Relaxed point defects in K2SiMg3P4 (Ibam)

Each is one defect in a periodic cell, named by the atoms that it adds and removes. Nearby atoms may have rearranged, and its site needn't be the most stable one. Unless it was free, the lattice is the bulk crystal's, which may come from another functional.

Mg in place of one Si atom (K32Mg49P64Si15, charge -2), relaxed in r2SCAN:
160
Lattice="-11.8351 11.8448 0 11.8351 11.8448 0 -11.8351 0 -13.9144" pbc="T T T"
K -16.262 4.503 -13.889
K -13.299 7.297 -13.901
K -7.382 7.317 -13.902
K -10.34 10.445 -13.908
K -4.355 10.45 -13.858
K -16.296 10.453 -13.894
K -19.314 13.241 -13.858
K -13.331 13.245 -13.907
K -7.376 13.237 -13.895
K -16.288 16.373 -13.9
K -10.373 16.391 -13.902
K -7.41 19.187 -13.89
K -10.337 4.443 -13.846
K -1.426 13.195 -13.814
K -13.333 19.247 -13.846
K -10.411 22.34 -13.813
P -10.37 1.515 -11.91
P -1.468 10.332 -11.908
P -13.518 4.595 -11.787
P -7.53 4.638 -11.786
P -4.306 7.204 -11.786
P -16.087 7.292 -11.812
P -10.175 7.267 -11.786
P -19.041 10.49 -11.776
P -13.132 10.503 -11.787
P -7.225 10.502 -11.794
P -16.447 13.186 -11.791
P -10.54 13.186 -11.788
P -4.628 13.198 -11.778
P -13.496 16.422 -11.784
P -7.583 16.397 -11.814
P -10.152 19.095 -11.787
Mg -8.865 2.924 -10.515
Mg -2.972 8.919 -10.515
Mg -5.917 17.766 -10.492
Mg -5.915 3.029 -10.436
Si -14.808 5.932 -10.446
Mg -11.835 5.895 -10.435
Si -8.863 5.932 -10.425
Mg -5.918 5.921 -10.378
Si -2.974 5.911 -10.424
Mg -11.836 8.806 -10.436
Mg -5.923 8.813 -10.44
Mg 0 8.886 -10.436
Mg -14.794 8.95 -10.43
Mg -8.877 8.95 -10.441
Si -17.765 11.844 -10.434
Mg -14.798 11.843 -10.435
Si -11.836 11.844 -10.436
Mg -8.874 11.843 -10.437
Si -5.906 11.844 -10.437
Mg -2.906 11.845 -10.435
Mg -0.001 11.846 -10.435
Mg 2.904 11.845 -10.438
Mg -14.795 14.738 -10.44
Mg -8.876 14.738 -10.432
Mg -2.971 14.769 -10.356
Mg -0.001 14.804 -10.436
Mg -11.836 14.881 -10.435
Mg -5.921 14.874 -10.435
Mg -11.835 17.794 -10.435
Si -8.861 17.756 -10.448
Mg -5.914 20.657 -10.432
Mg -8.863 20.764 -10.355
P -7.209 1.352 -9.093
P -10.153 4.593 -9.084
P -4.252 4.551 -9.057
P -1.683 7.248 -9.085
P -13.496 7.266 -9.085
P -7.584 7.291 -9.059
P -16.446 10.501 -9.077
P -10.54 10.502 -9.084
P -4.63 10.489 -9.096
P -13.132 13.185 -9.084
P -7.225 13.186 -9.081
P -10.174 16.421 -9.087
P -4.306 16.482 -9.085
P -7.53 19.048 -9.085
P 1.467 10.331 -8.963
P -1.468 13.358 -8.961
K -1.425 10.495 -7.058
K 1.426 13.195 -7.058
K -7.409 4.502 -6.982
K -1.463 4.546 -6.969
K -10.372 7.297 -6.971
K -4.426 7.342 -6.982
K -13.331 10.445 -6.963
K -7.376 10.453 -6.977
K 4.354 10.45 -7.012
K -16.295 13.237 -6.977
K -10.339 13.245 -6.965
K -4.357 13.24 -7.013
K -1.5 16.287 -7.025
K -7.382 16.372 -6.97
K -10.337 19.246 -7.025
K -4.453 19.162 -6.97
P -4.259 4.583 -4.831
P -7.576 7.263 -4.831
P -1.661 7.267 -4.825
P -10.529 10.495 -4.849
P -4.616 10.502 -4.827
P 1.292 10.513 -4.805
P -13.141 13.196 -4.85
P -7.213 13.186 -4.831
P -1.291 13.179 -4.803
P 4.616 13.189 -4.827
P -10.175 16.429 -4.833
P -4.256 16.422 -4.826
P 1.661 16.424 -4.825
P -7.579 19.112 -4.826
P -1.661 19.106 -4.832
P -4.622 22.35 -4.831
Mg -2.958 0.005 -3.485
Mg -2.961 2.897 -3.481
Mg -5.917 3.027 -3.478
Mg -0.004 3.025 -3.486
Si -8.876 5.922 -3.479
Mg -5.918 5.922 -3.479
Si -2.96 5.923 -3.479
Mg 0.002 5.922 -3.479
Si 2.958 5.922 -3.479
Mg -5.918 8.818 -3.479
Mg -0.003 8.82 -3.471
Mg -8.875 8.948 -3.48
Mg -2.96 8.948 -3.477
Mg 2.956 8.951 -3.474
Si -11.835 11.845 -3.509
Mg -8.877 11.841 -3.485
Si -5.918 11.843 -3.478
Mg -2.958 11.841 -3.471
Mg 2.958 11.85 -3.471
Si 5.918 11.847 -3.479
Mg -8.88 14.738 -3.484
Mg -2.956 14.738 -3.474
Mg 2.96 14.742 -3.477
Mg -5.917 14.867 -3.478
Mg 0.004 14.87 -3.47
Mg -5.918 17.766 -3.479
Si -2.958 17.767 -3.478
Mg -0.002 17.767 -3.479
Mg -5.918 20.667 -3.479
Mg 0.003 20.664 -3.486
Mg -2.956 20.796 -3.483
Si 0 11.845 -3.449
P -10.544 13.177 -2.153
P -1.291 22.356 -2.153
P -1.661 4.578 -2.132
P -4.26 7.262 -2.126
P 1.66 7.26 -2.125
P -7.219 10.501 -2.13
P -1.306 10.495 -2.108
P 4.622 10.504 -2.126
P -4.622 13.185 -2.125
P 1.306 13.195 -2.107
P 7.219 13.187 -2.13
P -7.579 16.421 -2.131
P -1.661 16.428 -2.124
P 4.259 16.426 -2.126
P -4.257 19.111 -2.131
P 1.66 19.111 -2.133

One Mg vacancy (K32Mg47P64Si16, charge -2), relaxed in r2SCAN:
159
Lattice="-11.8351 11.8448 0 11.8351 11.8448 0 -11.8351 0 -13.9144" pbc="T T T"
K -16.281 4.54 -13.887
K -13.322 7.337 -13.889
K -7.455 7.253 -13.854
K -16.297 10.438 -13.871
K -10.336 10.429 -13.876
K -22.231 10.474 -13.863
K -4.383 10.463 -13.873
K -13.321 13.215 -13.883
K -7.356 13.226 -13.879
K -16.305 16.357 -13.88
K -10.343 16.375 -13.889
K -13.311 19.174 -13.879
K -7.371 19.183 -13.866
K -10.469 4.45 -13.792
K -19.329 13.24 -13.831
K -1.466 13.287 -13.78
P -13.582 4.673 -11.964
P -10.552 1.311 -11.841
P -4.251 7.244 -11.797
P -16.17 7.337 -11.817
P -19.035 10.477 -11.786
P -13.132 10.461 -11.773
P -7.221 10.493 -11.818
P -1.318 10.503 -11.779
P -16.483 13.179 -11.766
P -10.53 13.163 -11.777
P -4.568 13.155 -11.793
P -13.498 16.405 -11.778
P -7.561 16.414 -11.789
P -10.171 19.101 -11.782
P -7.628 4.572 -11.721
P -10.171 7.189 -11.73
Si -14.805 5.928 -10.569
Mg -5.912 8.819 -10.458
Mg -8.868 8.915 -10.46
Mg -2.955 8.957 -10.455
Si -5.889 11.83 -10.471
Mg -20.741 11.859 -10.525
Mg -9.196 2.941 -10.44
Mg -6.028 3.004 -10.426
Mg -11.835 5.599 -10.436
Mg -5.932 5.917 -10.44
Si -2.967 5.909 -10.429
Mg -11.835 8.686 -10.437
Mg -14.801 8.915 -10.413
Si -17.781 11.83 -10.402
Mg -14.809 11.819 -10.449
Si -11.835 11.804 -10.437
Mg -8.862 11.819 -10.426
Mg -2.93 11.859 -10.35
Si 0 11.936 -10.436
Mg -14.831 14.724 -10.436
Mg -8.839 14.724 -10.438
Mg -5.807 14.85 -10.447
Mg -2.638 14.786 -10.433
Mg -11.835 14.85 -10.436
Mg -11.834 17.765 -10.436
Si -8.867 17.754 -10.444
Mg -5.901 17.762 -10.432
Mg -11.835 20.698 -10.437
Mg -5.924 20.664 -10.417
Mg -8.88 20.802 -10.417
Si -8.865 5.928 -10.304
P -4.206 16.416 -9.152
P -7.267 1.309 -9.081
P -4.274 4.568 -9.084
P -13.499 7.188 -9.144
P -7.499 7.335 -9.057
P -1.663 7.255 -9.09
P -16.449 10.492 -9.056
P -10.539 10.46 -9.101
P -4.636 10.475 -9.088
P 1.319 10.501 -9.094
P -13.141 13.162 -9.097
P -7.188 13.178 -9.108
P -10.171 16.403 -9.095
P -7.583 19.088 -9.076
P -1.285 13.154 -9.031
P -10.088 4.672 -8.91
K 1.466 13.286 -7.095
K -1.367 16.294 -7.08
K -7.39 4.54 -6.986
K -1.493 4.529 -6.983
K -10.348 7.337 -6.985
K -4.465 7.339 -7.009
K -13.335 10.43 -6.996
K -7.374 10.439 -7.002
K -1.44 10.472 -7.01
K 4.383 10.462 -7
K -16.313 13.226 -6.996
K -10.35 13.215 -6.991
K -4.341 13.238 -7.043
K -7.365 16.356 -6.992
K -4.38 19.097 -7.02
K -10.359 19.174 -6.994
P -13.138 13.182 -4.851
P -4.267 4.586 -4.845
P -7.585 7.267 -4.817
P -1.657 7.272 -4.845
P -10.535 10.5 -4.835
P -4.619 10.512 -4.832
P 1.301 10.509 -4.824
P -7.212 13.189 -4.838
P -1.291 13.193 -4.812
P 4.615 13.193 -4.824
P -10.169 16.431 -4.843
P -4.254 16.422 -4.833
P 1.66 16.426 -4.8
P -7.58 19.109 -4.828
P -1.656 19.106 -4.832
P -4.622 22.35 -4.832
Mg -2.96 0.002 -3.482
Mg -2.962 2.897 -3.497
Mg -5.918 3.031 -3.479
Mg -0.004 3.027 -3.502
Mg -5.919 5.926 -3.48
Si -2.957 5.924 -3.499
Mg 0.002 5.923 -3.491
Si 2.958 5.922 -3.477
Mg -5.918 8.824 -3.48
Mg 0.001 8.82 -3.481
Mg 2.959 8.949 -3.473
Mg -8.878 8.952 -3.467
Mg -2.958 8.952 -3.492
Si -11.838 11.846 -3.491
Mg -8.876 11.849 -3.484
Mg -2.959 11.849 -3.474
Si 0.003 11.846 -3.468
Mg 2.96 11.847 -3.475
Si 5.918 11.848 -3.48
Si -5.918 11.85 -3.48
Mg -8.879 14.743 -3.486
Mg -2.957 14.743 -3.474
Mg 2.961 14.741 -3.464
Mg -5.918 14.87 -3.479
Mg 0.003 14.872 -3.456
Mg -5.918 17.764 -3.48
Si -2.959 17.767 -3.482
Mg -0.004 17.768 -3.469
Si 2.956 17.769 -3.46
Mg -5.918 20.664 -3.48
Mg -0.002 20.665 -3.479
Mg -2.96 20.794 -3.486
P -1.661 4.58 -2.16
P -4.252 7.266 -2.142
P 1.654 7.26 -2.127
P -7.217 10.511 -2.127
P -1.301 10.499 -2.124
P 4.623 10.504 -2.127
P -10.544 13.191 -2.147
P -4.623 13.188 -2.121
P 1.303 13.181 -2.109
P 7.219 13.191 -2.135
P -7.583 16.421 -2.127
P -1.668 16.43 -2.116
P 4.265 16.429 -2.115
P -4.257 19.108 -2.131
P 1.656 19.116 -2.114
P -1.3 22.353 -2.135
